Relaxed point defects in InSe (P-6m2)

Each is one defect in a periodic cell, named by the atoms that it adds and removes. Nearby atoms may have rearranged, and its site needn't be the most stable one. Unless it was free, the lattice is the bulk crystal's, which may come from another functional.

One interstitial Ga atom (GaIn28Se28, charge +3), relaxed in r2SCAN+rVV10:
57
Lattice="8.0379 6.961 0 -2.0095 10.4416 0 0 0 16.8363" pbc="T T T"
In 2.007 10.397 0.726
In 2.033 3.621 1.389
In -0.126 6.917 1.426
In 4.137 6.993 1.415
In 6.141 10.342 1.394
In 3.918 14.016 1.424
In 5.999 17.284 1.41
Se 2.001 8.296 2.509
Se 0.19 11.511 2.462
Se 3.861 11.472 2.456
Se -0.004 4.624 2.75
Se 3.974 4.712 2.768
Se 6.114 8.098 2.759
Se 5.967 15.026 2.764
Ga 2.021 10.464 3.794
Se 0.019 0.045 5.734
Se 2.013 3.524 5.739
Se -0.02 6.983 5.745
Se 4.002 6.992 5.734
Se 6.044 10.454 5.733
Se 4.025 13.925 5.733
Se 2.01 10.47 6.159
In 0.033 2.36 7.045
In 6.033 5.832 6.99
In 1.991 5.856 7.045
In 6.017 12.755 7.046
In 4.238 9.193 7.143
In 2.008 13.045 7.148
In -0.216 9.184 7.151
In 0.012 2.351 9.836
In 2 5.845 9.836
In 6.025 5.833 9.793
In 6.017 12.779 9.837
In -0.05 9.286 9.925
In 4.061 9.285 9.916
In 2.008 12.845 9.921
Se 1.987 3.536 11.124
Se -0.018 6.956 11.125
Se 4.027 6.951 11.109
Se 7.991 6.995 11.113
Se 2.007 10.467 11.073
Se 6.058 10.469 11.124
Se 4.045 13.981 11.112
Se 1.996 7.94 14.039
Se -0.138 11.668 14.047
Se 4.148 11.677 14.057
Se -0.006 4.636 14.227
Se 4.035 4.631 14.199
Se 6.019 8.101 14.204
Se 6.028 15.066 14.223
In 2.005 10.424 14.799
In 2.02 3.48 15.428
In 4.008 6.963 15.443
In -2.004 10.437 15.443
In 6.018 10.426 15.434
In 0.003 6.965 15.462
In 4.007 13.913 15.46

One interstitial Ga atom (GaIn28Se28, charge +1), relaxed in r2SCAN+rVV10:
57
Lattice="8.0379 6.961 0 -2.0095 10.4416 0 0 0 16.8363" pbc="T T T"
In 1.943 3.478 1.268
In 3.98 7.024 1.297
In 1.967 10.361 1.268
In 6.089 10.355 1.28
In 4.03 13.914 1.266
In 5.934 17.315 1.271
In -0.026 6.925 1.363
Se 3.989 4.644 2.521
Se 4.018 11.538 2.496
Se -0.065 11.552 2.517
Se -0.019 4.594 2.629
Se 1.979 8.104 2.636
Se 6.017 8.069 2.614
Se 5.992 15.034 2.624
Ga 1.994 12.726 4.097
Se 4.033 6.949 5.748
Se 0.009 6.944 5.758
Se -2.003 10.417 5.756
Se 6.061 10.417 5.758
Se 2.073 3.439 5.921
Se 2.029 10.454 5.907
Se 4.005 13.866 5.904
In -0.022 2.267 7.078
In 6.032 5.826 7.062
In 2.032 5.853 7.07
In -0.037 9.241 7.071
In 4.089 9.247 7.074
In 6.096 12.708 7.078
In 2.039 12.74 7.329
In 2.032 5.809 9.847
In 6.049 5.798 9.841
In 0.002 9.271 9.844
In 0.004 2.3 9.857
In 4.047 9.272 9.855
In 6.058 12.739 9.856
In 2.029 12.743 10.067
Se 1.976 3.497 11.141
Se 4.045 6.943 11.108
Se 0.02 6.951 11.102
Se -1.993 10.423 11.116
Se 6.042 10.426 11.126
Se 4.086 13.936 11.146
Se 2.019 10.361 11.154
Se -0.012 4.615 14.097
Se 4.01 4.599 14.109
Se 1.978 8.05 14.112
Se 6.011 8.07 14.068
Se 4.01 11.538 14.122
Se -0.023 11.553 14.104
Se 6.042 15.012 14.098
In 1.987 3.444 15.339
In 1.985 10.381 15.344
In 6.043 10.38 15.342
In 4.018 13.88 15.338
In 5.997 17.342 15.332
In -0.012 6.911 15.416
In 4.012 6.933 15.356

One interstitial Ga atom (GaIn28Se28, charge +2, atomic moments summing to 0.7 μB), relaxed in r2SCAN+rVV10:
57
Lattice="8.0379 6.961 0 -2.0095 10.4416 0 0 0 16.8363" pbc="T T T"
In 1.934 3.471 1.227
In 1.981 10.343 1.231
In 4.057 13.909 1.225
In 3.989 7.011 1.348
In 6.077 10.368 1.346
In 5.957 17.321 1.347
In -0.014 6.921 1.37
Se 3.997 4.557 2.514
Se 0.026 11.589 2.547
Se 3.955 11.58 2.528
Se 0.008 4.587 2.643
Se 5.991 15.015 2.641
Se 1.982 8.113 2.651
Se 6.019 8.071 2.664
Ga 2.001 12.736 4.136
Se 0.004 6.946 5.738
Se 4.012 6.967 5.72
Se 6.08 10.418 5.74
Se 6.022 17.364 5.741
Se 2.127 3.409 5.898
Se 2.022 10.521 5.89
Se 3.941 13.837 5.878
In 6 5.824 7.031
In 2.03 5.851 7.046
In -0.039 9.246 7.047
In 4.091 9.268 7.04
In 6.084 12.711 7.049
In -0.002 2.256 7.051
In 2.034 12.742 7.406
In 0.015 2.316 9.844
In 2.027 5.799 9.84
In 6.034 5.786 9.827
In 0.015 9.275 9.837
In 4.031 9.273 9.836
In 6.038 12.749 9.843
In 2.024 12.753 10.145
Se 0.011 6.948 11.08
Se 4.04 6.947 11.088
Se -2.003 10.426 11.074
Se 6.035 10.425 11.09
Se 1.956 3.511 11.17
Se 2.02 10.349 11.169
Se 4.099 13.95 11.172
Se -0.053 4.611 14.11
Se 4.01 4.603 14.098
Se 1.995 8.022 14.106
Se 6.021 8.064 14.142
Se -0.028 11.541 14.084
Se 4.015 11.533 14.092
Se 6.059 15.046 14.112
In 1.977 3.44 15.293
In 1.991 10.37 15.297
In 4.028 13.878 15.295
In -0.007 6.912 15.417
In 4.005 6.908 15.382
In 6.008 10.396 15.381
In 6.03 17.356 15.381
